Relaxed surfaces of ScAu2 (I4/mmm)

Miller indices refer to the conventional cell with roughly a = 3.5 Å, c = 8.8 Å. A slab's termination, or an adsorbate's site, needn't be the most stable one. Unless it was free, the lattice is the bulk crystal's, which may come from another functional.

A (110) slab (12 Au and 6 Sc atoms), relaxed in r2SCAN:
18
Lattice="5.0095 0 0 -2.5048 4.3783 0 0 0 27.4238" pbc="T T F"
Sc 0 0 7.459
Au 2.505 1.428 7.481
Au 0 2.951 7.481
Sc 2.505 0 9.944
Au 0 1.417 9.968
Au 2.505 2.962 9.968
Sc 0 0 12.463
Au 2.505 1.429 12.458
Au 0 2.95 12.458
Sc 2.505 0 14.96
Au 0 1.429 14.965
Au 2.505 2.95 14.965
Sc 0 0 17.48
Au 2.505 1.417 17.456
Au 0 2.962 17.456
Au 0 1.428 19.943
Au 2.505 2.951 19.943
Sc 2.505 0 19.964

A (112) slab (14 Au and 7 Sc atoms), relaxed in r2SCAN:
21
Lattice="5.0095 0 0 0 5.0442 0 0 0 29.3641" pbc="T T F"
Au 0 2.499 7.682
Sc 2.505 3.854 8.239
Au 0 0.003 8.853
Au 2.505 1.348 9.498
Sc 0 2.546 10.365
Au 2.505 3.811 11.029
Au 0 0.068 11.815
Sc 2.505 1.318 12.503
Au 0 2.553 13.231
Au 2.505 3.87 13.976
Sc 0 0.069 14.682
Au 2.505 1.312 15.388
Au 0 2.63 16.133
Sc 2.505 3.864 16.861
Au 0 0.07 17.549
Au 2.505 1.371 18.335
Sc 0 2.636 18.999
Au 2.505 3.834 19.866
Au 0 0.135 20.511
Sc 2.505 1.329 21.125
Au 0 2.683 21.682

A (211) slab (20 Au and 10 Sc atoms), relaxed in r2SCAN with the first 12 atoms held:
30
Lattice="5.0442 0 0 1.3128 6.9868 0 0 0 29.9635" pbc="T T F"
Au 3.873 6.558 12.127
Au 5.041 0.896 12.635
Sc 2.557 2.263 13.16
Au 5.117 3.63 13.685
Au 2.553 4.955 14.194
Sc 5.113 6.323 14.719
Au 1.316 0.703 15.244
Au 3.797 2.028 15.753
Sc 1.313 3.395 16.278
Au 3.873 4.762 16.803
Au 1.31 6.087 17.312
Sc 2.557 0.467 17.837
Au 2.532 1.462 7.639
Au 5.01 2.761 7.966
Sc 2.544 4.067 8.543
Au 5.103 5.437 9.014
Au 2.55 6.704 9.479
Sc 3.832 1.109 10.005
Au 1.32 2.484 10.607
Au 3.787 3.81 11.108
Sc 1.312 5.204 11.591
Au 5.102 1.81 18.382
Au 2.538 3.167 18.836
Sc 5.106 4.529 19.377
Au 2.623 5.955 19.918
Au 3.809 0.22 20.626
Sc 1.307 1.618 20.924
Au 3.898 2.913 21.412
Au 1.365 4.291 21.9
Sc 3.919 5.451 22.326
